Relaxed point defects in La2Ti2O7 (Fd-3m)

Each is one defect in a periodic cell, named by the atoms that it adds and removes. Nearby atoms may have rearranged, and its site needn't be the most stable one. Unless it was free, the lattice is the bulk crystal's, which may come from another functional.

One O vacancy (La16O55Ti16), relaxed in r2SCAN:
87
Lattice="0 10.4275 0 -10.4275 0 0 -10.4275 10.4275 10.4275" pbc="T T T"
Ti -10.326 0.032 0.032
La -7.812 7.854 0.024
Ti -2.561 7.875 0.059
O -6.518 3.806 0.808
O -1.301 9.11 0.767
O -11.193 1.303 1.303
O -3.941 1.303 1.303
O -9.118 3.345 1.306
O -3.877 4.466 1.319
O -9.114 6.517 1.303
O -5.965 6.517 1.303
O -1.834 6.517 1.303
O -3.877 8.568 1.288
O -9.118 9.689 1.301
O -11.729 3.924 1.84
O -6.518 9.229 1.799
Ti -2.561 5.159 2.548
Ti -10.326 2.575 2.575
La -7.812 5.181 2.583
La -10.44 7.791 2.619
La -2.608 10.426 2.608
La -5.063 2.688 2.688
Ti -5.194 7.744 2.679
Ti -7.782 10.274 2.76
O -9.118 11.734 3.345
O -3.916 6.528 3.371
O -6.518 11.235 3.806
O -13.753 3.915 3.915
O -9.682 3.896 3.896
O -6.502 3.919 3.919
O -11.717 5.978 3.908
O -6.511 7.08 3.879
O -11.727 9.129 3.905
O -8.64 9.104 3.931
O -4.458 9.125 3.91
O -11.729 12.267 3.924
O -9.106 6.486 4.459
O -14.305 11.746 4.466
La -15.65 5.232 5.232
Ti -10.465 5.193 5.193
La -13.018 7.818 5.216
La -10.44 10.416 5.243
Ti -12.989 12.976 5.159
La -7.812 13.01 5.181
Ti -7.893 7.753 5.282
Ti -15.622 10.356 5.29
O -6.511 9.155 5.955
O -11.717 14.336 5.978
O -14.314 6.517 6.517
O -11.179 6.517 6.517
O -6.943 6.517 6.517
O -9.106 8.575 6.548
O -14.343 9.664 6.506
O -16.392 11.731 6.517
O -12.262 11.731 6.517
O -9.114 11.731 6.517
O -14.343 13.798 6.528
O -9.106 14.887 6.486
O -11.717 9.126 7.057
O -16.939 14.307 7.08
Ti -15.622 13.106 7.744
La -15.65 7.802 7.802
Ti -10.465 7.841 7.841
La -10.44 13.046 7.791
La -13.018 15.644 7.818
Ti -7.893 15.709 7.753
La -18.239 10.451 7.854
Ti -12.989 10.486 7.875
O -14.305 11.716 8.568
O -9.106 16.976 8.575
O -16.929 9.116 9.116
O -13.753 9.119 9.119
O -9.682 9.138 9.138
O -11.729 11.195 9.11
O -14.885 14.337 9.125
O -11.727 14.333 9.129
O -19.068 14.358 9.104
O -11.717 17.484 9.126
O -16.945 12.227 9.229
O -16.939 16.382 9.155
O -19.545 11.728 9.689
O -14.343 16.934 9.664
La -15.491 10.347 10.347
Ti -18.209 13.188 10.274
La -13.036 13.036 10.426
Ti -15.622 15.718 10.356
La -10.44 15.671 10.416
